Relaxed crystal structures

Sc8OsIn23 (P4/mmm), relaxed in r2SCAN:
{"group": "P4/mmm", "cell": {"a": 8.894, "c": 8.913}, "sites": [["Sc", "4j", 0.2472, 0.2472, 0], ["Sc", "4k", 0.2499, 0.2499, 0.5], ["Os", "1a", 0, 0, 0], ["In", "1b", 0, 0, 0.5], ["In", "1c", 0.5, 0.5, 0], ["In", "1d", 0.5, 0.5, 0.5], ["In", "2e", 0, 0.5, 0.5], ["In", "2f", 0, 0.5, 0], ["In", "8s", 0.2379, 0, 0.2375], ["In", "8t", 0.2466, 0.5, 0.2485]]}

CaSc8In23 (P4/mmm), relaxed in r2SCAN:
{"group": "P4/mmm", "cell": {"a": 9.024, "c": 9.008}, "sites": [["Ca", "1a", 0, 0, 0], ["Sc", "4j", 0.2626, 0.2626, 0], ["Sc", "4k", 0.2508, 0.2508, 0.5], ["In", "1b", 0, 0, 0.5], ["In", "1c", 0.5, 0.5, 0], ["In", "1d", 0.5, 0.5, 0.5], ["In", "2e", 0, 0.5, 0.5], ["In", "2f", 0, 0.5, 0], ["In", "8s", 0.25, 0, 0.2481], ["In", "8t", 0.2492, 0.5, 0.2535]]}

ScIn3 (Pm-3m), relaxed in LDA:
{"group": "Pm-3m", "cell": {"a": 4.393}, "sites": [["Sc", "1a", 0, 0, 0], ["In", "3c", 0, 0.5, 0.5]]}

LiSc8In23 (P4/mmm), relaxed in r2SCAN:
{"group": "P4/mmm", "cell": {"a": 8.954, "c": 8.919}, "sites": [["Li", "1a", 0, 0, 0], ["Sc", "4j", 0.256, 0.256, 0], ["Sc", "4k", 0.2483, 0.2483, 0.5], ["In", "1b", 0, 0, 0.5], ["In", "1c", 0.5, 0.5, 0], ["In", "1d", 0.5, 0.5, 0.5], ["In", "2e", 0, 0.5, 0.5], ["In", "2f", 0, 0.5, 0], ["In", "8s", 0.2429, 0, 0.2405], ["In", "8t", 0.2478, 0.5, 0.252]]}

Sc8PtIn23 (P4/mmm), relaxed in r2SCAN:
{"group": "P4/mmm", "cell": {"a": 8.934, "c": 8.87}, "sites": [["Sc", "4j", 0.2532, 0.2532, 0], ["Sc", "4k", 0.2482, 0.2482, 0.5], ["Pt", "1a", 0, 0, 0], ["In", "1b", 0, 0, 0.5], ["In", "1c", 0.5, 0.5, 0], ["In", "1d", 0.5, 0.5, 0.5], ["In", "2e", 0, 0.5, 0.5], ["In", "2f", 0, 0.5, 0], ["In", "8s", 0.2403, 0, 0.2371], ["In", "8t", 0.2477, 0.5, 0.2509]]}

Sc8NiIn23 (P4/mmm), relaxed in r2SCAN:
{"group": "P4/mmm", "cell": {"a": 8.922, "c": 8.855}, "sites": [["Sc", "4j", 0.2533, 0.2533, 0], ["Sc", "4k", 0.2476, 0.2476, 0.5], ["Ni", "1a", 0, 0, 0], ["In", "1b", 0, 0, 0.5], ["In", "1c", 0.5, 0.5, 0], ["In", "1d", 0.5, 0.5, 0.5], ["In", "2e", 0, 0.5, 0.5], ["In", "2f", 0, 0.5, 0], ["In", "8s", 0.2381, 0, 0.2345], ["In", "8t", 0.2473, 0.5, 0.2512]]}

Sc8ZnIn23 (P4/mmm), relaxed in r2SCAN:
{"group": "P4/mmm", "cell": {"a": 8.942, "c": 8.923}, "sites": [["Sc", "4j", 0.2498, 0.2498, 0], ["Sc", "4k", 0.2487, 0.2487, 0.5], ["Zn", "1a", 0, 0, 0], ["In", "1b", 0, 0, 0.5], ["In", "1c", 0.5, 0.5, 0], ["In", "1d", 0.5, 0.5, 0.5], ["In", "2e", 0, 0.5, 0.5], ["In", "2f", 0, 0.5, 0], ["In", "8s", 0.2448, 0, 0.2436], ["In", "8t", 0.2489, 0.5, 0.2503]]}

SrSc8In23 (P4/mmm), relaxed in r2SCAN:
{"group": "P4/mmm", "cell": {"a": 9.078, "c": 9.025}, "sites": [["Sr", "1a", 0, 0, 0], ["Sc", "4j", 0.2661, 0.2661, 0], ["Sc", "4k", 0.251, 0.251, 0.5], ["In", "1b", 0, 0, 0.5], ["In", "1c", 0.5, 0.5, 0], ["In", "1d", 0.5, 0.5, 0.5], ["In", "2e", 0, 0.5, 0.5], ["In", "2f", 0, 0.5, 0], ["In", "8s", 0.2546, 0, 0.2518], ["In", "8t", 0.25, 0.5, 0.2545]]}

Sc8WIn23 (P4/mmm), relaxed in r2SCAN:
{"group": "P4/mmm", "cell": {"a": 8.882, "c": 9.001}, "sites": [["Sc", "4j", 0.2438, 0.2438, 0], ["Sc", "4k", 0.2509, 0.2509, 0.5], ["W", "1a", 0, 0, 0], ["In", "1b", 0, 0, 0.5], ["In", "1c", 0.5, 0.5, 0], ["In", "1d", 0.5, 0.5, 0.5], ["In", "2e", 0, 0.5, 0.5], ["In", "2f", 0, 0.5, 0], ["In", "8s", 0.2389, 0, 0.2417], ["In", "8t", 0.2467, 0.5, 0.2486]]}
